Relaxed structures: Pnma Fe3C(110) on R-3m RbLaS2(10-14)

2 cells of Fe3C(110) on 2 of RbLaS2(10-14), with [1-10] along [1-210]; the film is strained by +3.3% and +0.0% in the plane and −1.8% along its normal. The learned potential PET-MAD placed the film on the substrate, for up to three pairs of terminations. DFT then relaxed up to 6 Å on each side of the interface, with the rest of the substrate held and the rest of the film rigid, and the same atoms of each slab alone.

The interface (24 C, 72 Fe, 12 La, 12 Rb and 24 S atoms), relaxed in r2SCAN+rVV10:
144
Lattice="8.5906 0 0 0 9.0807 0 0 0 43.2" pbc="T T F"
S 0.002 1.538 7.146
S 4.297 1.538 7.146
Rb 2.152 7.984 7.162
Rb 6.447 7.984 7.162
La 2.146 3.347 7.444
La 6.442 3.347 7.444
S 0.001 5.352 7.492
S 4.296 5.352 7.492
S 2.147 3.536 10.234
S 6.442 3.536 10.234
Rb 0.001 0.945 10.394
Rb 4.296 0.945 10.394
La 4.293 5.535 10.361
La 8.589 5.535 10.361
S 2.145 7.466 10.566
S 6.44 7.466 10.566
S 0 5.57 13.284
S 4.295 5.57 13.284
Rb 2.148 2.986 13.489
Rb 6.443 2.986 13.489
La 2.148 7.526 13.489
La 6.443 7.526 13.489
S 0 0.402 13.694
S 4.295 0.402 13.694
S 2.148 7.601 16.401
S 6.443 7.601 16.401
La 0 0.477 16.605
La 4.295 0.477 16.605
Rb 0 5.017 16.605
Rb 4.295 5.017 16.605
S 2.148 2.433 16.81
S 6.443 2.433 16.81
S 4.278 0.538 19.501
S 8.588 0.552 19.471
Rb 6.431 6.995 19.573
La 6.422 2.525 19.696
La 2.144 2.499 19.765
Rb 2.143 7.03 19.79
S 0.026 4.431 19.939
S 4.243 4.439 19.961
S 6.369 2.397 22.553
S 6.444 6.426 22.635
Rb 8.548 9.016 22.595
Rb 4.318 9.033 22.734
S 2.115 2.523 22.911
La 8.502 4.447 22.915
La 4.375 4.517 22.974
S 2.236 6.492 23.557
Fe 6.272 1.998 24.935
Fe 6.495 6.438 24.939
C 7.826 3.239 25.228
Fe 1.274 2.721 25.265
C 7.666 7.969 25.266
Fe 3.882 7.04 25.417
Fe 0.998 7.35 25.382
Fe 3.861 2.906 25.492
Fe 2.384 5.033 25.56
C 4.54 5.111 25.608
Fe 2.545 0.465 25.694
Fe 8.408 0.556 25.849
C 4.524 1.04 25.838
Fe 8.4 4.953 25.835
Fe 6.013 8.742 26.022
Fe 6.147 4.144 26.052
C 1.052 1.612 26.973
Fe 7.927 2.674 27.047
C 0.873 6.043 27.042
Fe 7.821 7.256 27.054
Fe 5.446 6.396 27.243
Fe 5.511 1.971 27.358
Fe 2.912 2.047 27.478
Fe 4.086 4.345 27.532
Fe 2.728 6.632 27.472
Fe 4.129 8.835 27.467
Fe 1.481 4.24 27.68
Fe 1.427 8.85 27.674
C 6 3.775 28.017
C 5.973 8.189 28.009
Fe 7.667 4.941 28.122
Fe 7.576 0.389 28.155
Fe 0.898 1.956 28.972
C 2.526 3.203 29.047
Fe 0.838 6.508 29.005
C 2.45 7.794 29.043
Fe 7.094 2.707 29.373
Fe 4.454 7.245 29.403
Fe 7.054 7.223 29.38
Fe 4.497 2.742 29.462
Fe 5.625 0.444 29.571
Fe 5.664 4.998 29.584
Fe 3.077 0.472 29.653
Fe 3.069 5 29.677
C 7.642 5.461 30.047
C 7.624 0.933 30.061
Fe 0.697 4.216 30.077
Fe 0.697 8.756 30.077
C 4.162 1.491 31.026
Fe 2.505 2.74 30.982
C 4.162 6.031 31.026
Fe 2.505 7.28 30.982
Fe 0.155 1.948 31.371
Fe 0.155 6.488 31.371
Fe 6.153 1.946 31.47
Fe 6.153 6.486 31.47
Fe 7.297 4.216 31.577
Fe 7.297 8.756 31.577
Fe 4.704 4.218 31.676
Fe 4.704 8.758 31.676
C 0.697 3.761 32.021
C 0.697 8.302 32.021
Fe 2.354 0.47 32.065
Fe 2.354 5.01 32.065
Fe 4.163 1.946 32.97
C 5.82 3.194 33.014
Fe 4.163 6.486 32.97
C 5.82 7.735 33.014
Fe 1.812 2.738 33.359
Fe 1.812 7.278 33.359
Fe 7.811 2.74 33.458
Fe 7.811 7.28 33.458
Fe 0.363 0.47 33.565
Fe 0.363 5.01 33.565
Fe 6.362 0.467 33.664
Fe 6.362 5.008 33.664
C 2.354 0.924 34.009
C 2.354 5.465 34.009
Fe 4.012 4.216 34.053
Fe 4.012 8.756 34.053
C 7.477 1.491 35.002
Fe 5.82 2.74 34.959
C 7.477 6.031 35.002
Fe 5.82 7.28 34.959
Fe 3.47 1.948 35.348
Fe 3.47 6.488 35.348
Fe 0.878 1.946 35.446
Fe 0.878 6.486 35.446
Fe 2.021 4.216 35.554
Fe 2.021 8.756 35.554
Fe 8.019 4.218 35.652
Fe 8.019 8.758 35.652
Fe 5.669 0.47 36.041
C 4.012 3.761 35.998
Fe 5.669 5.01 36.041
C 4.012 8.302 35.998

The strained slab of Pnma Fe3C(110) alone (24 C and 72 Fe atoms), relaxed in r2SCAN+rVV10:
96
Lattice="8.5906 0 0 0 9.0807 0 0 0 25.6" pbc="T T F"
Fe 6.351 2.197 7.428
Fe 6.351 6.738 7.428
C 7.661 3.622 7.451
C 7.661 8.162 7.451
Fe 1.172 3.081 7.744
Fe 1.173 7.621 7.744
Fe 3.881 3.112 7.762
Fe 3.881 7.655 7.762
Fe 2.494 0.844 7.851
Fe 2.495 5.385 7.85
Fe 8.503 0.679 7.958
Fe 8.503 5.219 7.958
C 4.478 1.181 8.13
C 4.477 5.725 8.131
Fe 6.094 4.472 8.369
Fe 6.094 9.012 8.37
C 0.957 1.729 9.288
Fe 7.94 2.977 9.321
C 0.958 6.269 9.288
Fe 7.941 7.517 9.321
Fe 5.521 2.204 9.645
Fe 5.521 6.745 9.645
Fe 2.902 2.265 9.744
Fe 2.903 6.806 9.743
Fe 4.154 0.012 9.846
Fe 4.155 4.552 9.845
Fe 1.553 4.476 9.898
Fe 1.552 9.016 9.899
Fe 7.71 0.693 10.324
C 6.064 3.982 10.329
Fe 7.71 5.233 10.324
C 6.064 8.523 10.329
Fe 0.957 2.174 11.263
C 2.587 3.455 11.293
Fe 0.957 6.714 11.263
C 2.587 7.995 11.293
Fe 4.555 2.976 11.743
Fe 7.158 2.95 11.661
Fe 4.555 7.517 11.744
Fe 7.158 7.491 11.661
Fe 5.755 0.696 11.855
Fe 5.755 5.236 11.855
Fe 3.139 0.696 11.957
Fe 3.14 5.236 11.957
C 7.729 1.153 12.295
Fe 0.772 4.452 12.347
C 7.729 5.693 12.294
Fe 0.772 8.992 12.347
C 4.238 1.727 13.296
Fe 2.58 2.976 13.253
C 4.238 6.267 13.296
Fe 2.58 7.516 13.253
Fe 0.23 2.184 13.642
Fe 0.23 6.724 13.642
Fe 6.229 2.182 13.74
Fe 6.229 6.722 13.74
Fe 7.372 4.452 13.848
Fe 7.372 8.992 13.848
Fe 4.78 4.454 13.946
Fe 4.78 8.994 13.946
Fe 2.429 0.706 14.335
C 0.772 3.997 14.292
Fe 2.429 5.246 14.335
C 0.772 8.537 14.292
Fe 4.238 2.182 15.241
Fe 4.238 6.722 15.241
C 5.895 3.43 15.285
C 5.895 7.971 15.285
Fe 1.888 2.974 15.63
Fe 1.888 7.514 15.63
Fe 7.886 2.976 15.729
Fe 7.886 7.516 15.729
Fe 0.439 0.706 15.836
Fe 0.439 5.246 15.836
Fe 6.437 0.703 15.934
Fe 6.437 5.244 15.934
C 2.43 1.16 16.28
Fe 4.087 4.452 16.324
C 2.43 5.701 16.28
Fe 4.087 8.992 16.324
Fe 5.895 2.976 17.229
Fe 5.895 7.516 17.229
C 7.553 1.727 17.273
C 7.553 6.267 17.273
Fe 3.545 2.184 17.618
Fe 3.545 6.724 17.618
Fe 0.953 2.182 17.717
Fe 0.953 6.722 17.717
Fe 2.096 4.452 17.824
Fe 2.096 8.992 17.824
Fe 8.094 4.454 17.923
Fe 8.094 8.994 17.923
Fe 5.744 0.706 18.312
C 4.087 3.997 18.268
Fe 5.744 5.246 18.312
C 4.087 8.537 18.268

The strained slab of Pnma Fe3C(110) alone (24 C and 72 Fe atoms), relaxed in r2SCAN+rVV10:
96
Lattice="8.5906 0 0 0 9.0807 0 0 0 25.6" pbc="T T F"
Fe 0.15 2.568 7.055
Fe 0.15 7.108 7.055
Fe 2.223 1.092 7.85
Fe 2.223 5.632 7.85
C 3.417 4.181 7.92
C 3.417 8.722 7.92
Fe 8.21 0.294 8.073
Fe 8.21 4.835 8.073
Fe 5.394 0.301 8.156
Fe 5.394 4.841 8.156
Fe 6.675 2.648 8.36
Fe 6.675 7.188 8.36
Fe 4.167 2.593 8.452
Fe 4.167 7.134 8.452
Fe 1.734 3.349 8.745
Fe 1.734 7.889 8.745
C 8.532 2.059 8.909
C 8.532 6.599 8.909
Fe 3.657 0.255 9.823
C 5.242 1.58 9.765
Fe 3.657 4.795 9.823
C 5.242 6.121 9.765
Fe 1.234 1.076 10.068
Fe 1.234 5.617 10.068
Fe 7.166 1.081 10.164
Fe 7.166 5.621 10.164
Fe 8.374 3.393 10.339
Fe 8.374 7.933 10.339
Fe 5.751 3.366 10.46
Fe 5.751 7.906 10.46
Fe 3.358 2.543 10.782
C 1.731 3.837 10.78
Fe 3.358 7.083 10.782
C 1.731 8.377 10.78
Fe 5.218 1.094 11.726
C 6.885 4.413 11.74
Fe 5.218 5.635 11.726
C 6.885 8.953 11.74
Fe 2.817 0.332 12.134
Fe 2.817 4.872 12.134
Fe 0.238 0.345 12.206
Fe 0.238 4.886 12.206
Fe 1.42 2.601 12.321
Fe 1.42 7.141 12.321
Fe 7.407 2.606 12.428
Fe 7.407 7.146 12.428
C 3.385 2.13 12.778
Fe 5.042 3.379 12.822
C 3.385 6.671 12.778
Fe 5.042 7.92 12.822
Fe 6.85 0.315 13.727
Fe 6.85 4.855 13.727
C 8.508 1.563 13.771
C 8.508 6.104 13.771
Fe 4.5 1.107 14.116
Fe 4.5 5.647 14.116
Fe 1.908 1.109 14.215
Fe 1.908 5.649 14.215
Fe 3.051 3.379 14.322
Fe 3.051 7.92 14.322
Fe 0.459 3.377 14.421
Fe 0.459 7.917 14.421
Fe 6.699 2.585 14.81
C 5.042 3.834 14.766
Fe 6.699 7.125 14.81
C 5.042 8.374 14.766
Fe 8.508 1.109 15.715
Fe 8.508 5.649 15.715
C 1.574 4.401 15.759
C 1.574 8.941 15.759
Fe 6.158 0.317 16.105
Fe 6.158 4.857 16.105
Fe 3.565 0.315 16.203
Fe 3.565 4.855 16.203
Fe 4.708 2.585 16.311
Fe 4.708 7.125 16.311
Fe 2.116 2.587 16.409
Fe 2.116 7.128 16.409
C 6.7 2.13 16.755
Fe 8.357 3.379 16.798
C 6.7 6.671 16.755
Fe 8.357 7.92 16.798
Fe 1.575 0.315 17.704
C 3.232 1.563 17.747
Fe 1.575 4.855 17.704
C 3.232 6.104 17.747
Fe 7.815 1.107 18.093
Fe 7.815 5.647 18.093
Fe 5.223 1.109 18.191
Fe 5.223 5.649 18.191
Fe 6.366 3.379 18.299
Fe 6.366 7.92 18.299
Fe 3.774 3.377 18.397
Fe 3.774 7.917 18.397
C 8.357 3.834 18.743
C 8.357 8.374 18.743

The interface (24 C, 72 Fe, 12 La, 12 Rb and 24 S atoms), relaxed in r2SCAN+rVV10:
144
Lattice="8.5906 0 0 0 9.0807 0 0 0 43.2" pbc="T T F"
S 0.002 1.538 6.686
S 4.297 1.538 6.686
Rb 2.152 7.984 6.702
Rb 6.447 7.984 6.702
La 2.146 3.347 6.984
La 6.442 3.347 6.984
S 0.001 5.352 7.032
S 4.296 5.352 7.032
S 2.147 3.536 9.774
S 6.442 3.536 9.774
Rb 0.001 0.945 9.934
Rb 4.296 0.945 9.934
La 4.293 5.535 9.901
La 8.589 5.535 9.901
S 2.145 7.466 10.106
S 6.44 7.466 10.106
S 0 5.57 12.824
S 4.295 5.57 12.824
Rb 2.148 2.986 13.029
Rb 6.443 2.986 13.029
La 2.148 7.526 13.029
La 6.443 7.526 13.029
S 0 0.402 13.234
S 4.295 0.402 13.234
S 2.148 7.601 15.94
S 6.443 7.601 15.94
La 0 0.477 16.145
La 4.295 0.477 16.145
Rb 0 5.017 16.145
Rb 4.295 5.017 16.145
S 2.148 2.433 16.35
S 6.443 2.433 16.35
S 0.006 0.564 19.008
S 4.276 0.525 19.055
La 2.169 2.482 19.225
La 6.4 2.566 19.216
Rb 6.425 7.004 19.323
Rb 2.151 7.039 19.413
S 0.064 4.445 19.502
S 4.199 4.467 19.59
S 6.346 2.487 21.93
Rb 8.486 8.98 22.127
La 8.546 4.163 22.43
Rb 4.609 8.995 22.438
La 4.317 4.445 22.706
S 2.197 2.254 22.906
S 2.217 6.536 22.974
S 6.554 6.031 23.153
C 7.564 2.201 24.718
C 7.911 7.757 24.765
Fe 2.198 0.772 24.927
Fe 0.806 2.979 24.941
Fe 1.136 7.65 24.914
Fe 3.429 2.872 24.983
Fe 1.954 5.272 24.978
Fe 8.093 5.729 25.049
Fe 3.557 7.377 24.959
Fe 8.182 0.559 25.239
Fe 5.746 1.692 25.428
C 3.855 4.864 25.421
C 4.032 0.334 25.478
Fe 5.696 6.092 25.466
C 0.482 4.475 26.335
Fe 7.508 3.095 26.38
C 0.845 8.899 26.505
Fe 5.186 3.932 26.6
Fe 7.632 7.616 26.583
Fe 5.285 8.429 26.641
Fe 2.529 3.965 26.89
Fe 2.703 8.494 26.919
Fe 3.844 1.637 27.013
Fe 1.239 1.673 27.015
Fe 3.769 6.145 27.028
Fe 1.209 6.261 27.071
C 5.755 2.199 27.437
Fe 7.373 5.368 27.422
C 5.8 6.651 27.4
Fe 7.346 0.86 27.488
C 2.241 2.721 28.431
Fe 0.601 3.989 28.362
C 2.314 7.271 28.442
Fe 0.682 8.552 28.438
Fe 4.231 3.239 28.823
Fe 6.812 3.198 28.785
Fe 6.814 7.708 28.827
Fe 4.264 7.737 28.861
Fe 5.418 0.925 28.967
Fe 5.429 5.452 28.973
Fe 2.817 0.938 29.101
Fe 2.794 5.475 29.128
C 7.395 5 29.419
Fe 0.435 6.262 29.448
C 7.396 0.436 29.459
Fe 0.451 1.731 29.453
Fe 2.262 3.189 30.388
C 3.919 4.438 30.432
Fe 2.262 7.729 30.388
C 3.919 8.978 30.432
Fe 8.502 3.981 30.777
Fe 8.502 8.521 30.777
Fe 5.91 3.983 30.876
Fe 5.91 8.524 30.876
Fe 7.053 1.713 30.983
Fe 7.053 6.253 30.983
Fe 4.461 1.711 31.082
Fe 4.461 6.251 31.082
C 0.454 2.168 31.427
C 0.454 6.708 31.427
Fe 2.111 0.919 31.471
Fe 2.111 5.459 31.471
C 5.576 2.734 32.42
Fe 3.919 3.983 32.376
C 5.576 7.275 32.42
Fe 3.919 8.524 32.376
Fe 1.569 3.191 32.765
Fe 1.569 7.731 32.765
Fe 7.567 3.189 32.864
Fe 7.567 7.729 32.864
Fe 0.12 0.919 32.971
Fe 0.12 5.459 32.971
Fe 6.118 0.921 33.07
Fe 6.118 5.461 33.07
C 2.111 0.464 33.416
C 2.111 5.005 33.416
Fe 3.768 1.713 33.459
Fe 3.768 6.253 33.459
Fe 5.577 3.189 34.364
C 7.234 4.438 34.408
Fe 5.577 7.729 34.364
C 7.234 8.978 34.408
Fe 3.227 3.981 34.754
Fe 3.227 8.521 34.754
Fe 0.634 3.983 34.852
Fe 0.634 8.524 34.852
Fe 1.777 1.713 34.96
Fe 1.778 6.253 34.96
Fe 7.776 1.711 35.058
Fe 7.776 6.251 35.058
Fe 5.426 0.919 35.447
C 3.768 2.168 35.404
Fe 5.426 5.459 35.447
C 3.768 6.708 35.404
Fe 7.234 3.983 36.353
Fe 7.234 8.524 36.353

The strained slab of Pnma Fe3C(110) alone (24 C and 72 Fe atoms), relaxed in r2SCAN+rVV10:
96
Lattice="8.5906 0 0 0 9.0807 0 0 0 25.6" pbc="T T F"
C 7.55 2.086 7.09
C 7.55 6.626 7.09
Fe 8.144 0.405 7.388
Fe 2.043 0.457 7.382
Fe 0.798 2.718 7.389
Fe 3.446 2.727 7.373
Fe 8.144 4.946 7.388
Fe 2.043 4.997 7.382
Fe 0.798 7.258 7.389
Fe 3.446 7.267 7.373
C 3.947 0.135 7.832
Fe 5.728 1.285 7.845
C 3.947 4.675 7.832
Fe 5.728 5.825 7.845
Fe 7.463 2.746 8.832
Fe 7.463 7.286 8.832
C 0.528 4.077 8.853
C 0.528 8.618 8.853
Fe 5.19 3.675 9.054
Fe 5.19 8.216 9.054
Fe 2.528 3.639 9.299
Fe 2.528 8.179 9.299
Fe 1.165 1.363 9.449
Fe 3.776 1.367 9.389
Fe 1.165 5.903 9.449
Fe 3.776 5.907 9.389
Fe 7.347 0.515 9.803
C 5.72 1.887 9.821
Fe 7.347 5.055 9.803
C 5.72 6.427 9.821
C 2.22 2.416 10.828
Fe 0.572 3.678 10.813
C 2.22 6.956 10.828
Fe 0.572 8.218 10.813
Fe 4.199 2.931 11.236
Fe 6.769 2.882 11.202
Fe 6.769 7.422 11.202
Fe 4.199 7.472 11.236
Fe 5.397 0.635 11.358
Fe 5.397 5.176 11.358
Fe 2.773 0.639 11.487
Fe 2.773 5.179 11.487
C 7.357 0.158 11.814
Fe 0.401 1.423 11.848
C 7.357 4.699 11.814
Fe 0.401 5.963 11.848
Fe 2.215 2.899 12.778
C 3.872 4.148 12.822
Fe 2.215 7.439 12.778
C 3.872 8.688 12.822
Fe 8.456 3.691 13.167
Fe 8.456 8.231 13.167
Fe 5.863 3.693 13.266
Fe 5.863 8.233 13.266
Fe 7.006 1.423 13.373
Fe 7.006 5.963 13.373
Fe 4.414 1.421 13.472
Fe 4.414 5.961 13.472
C 0.407 1.877 13.817
C 0.407 6.418 13.817
Fe 2.064 0.628 13.861
Fe 2.064 5.169 13.861
C 5.53 2.444 14.81
Fe 3.872 3.693 14.766
C 5.53 6.984 14.81
Fe 3.872 8.233 14.766
Fe 1.522 2.901 15.156
Fe 1.522 7.441 15.156
Fe 7.521 2.899 15.254
Fe 7.521 7.439 15.254
Fe 0.073 0.628 15.362
Fe 0.073 5.169 15.362
Fe 6.072 0.631 15.46
Fe 6.072 5.171 15.46
C 2.064 0.174 15.806
Fe 3.721 1.423 15.849
C 2.064 4.714 15.806
Fe 3.721 5.963 15.849
Fe 5.53 2.899 16.755
C 7.187 4.148 16.798
Fe 5.53 7.439 16.755
C 7.187 8.688 16.798
Fe 3.18 3.691 17.144
Fe 3.18 8.231 17.144
Fe 0.588 3.693 17.242
Fe 0.588 8.233 17.242
Fe 1.731 1.423 17.35
Fe 1.731 5.963 17.35
Fe 7.729 1.421 17.448
Fe 7.729 5.961 17.448
Fe 5.379 0.628 17.837
C 3.722 1.877 17.794
Fe 5.379 5.169 17.837
C 3.722 6.418 17.794
Fe 7.187 3.693 18.743
Fe 7.187 8.233 18.743
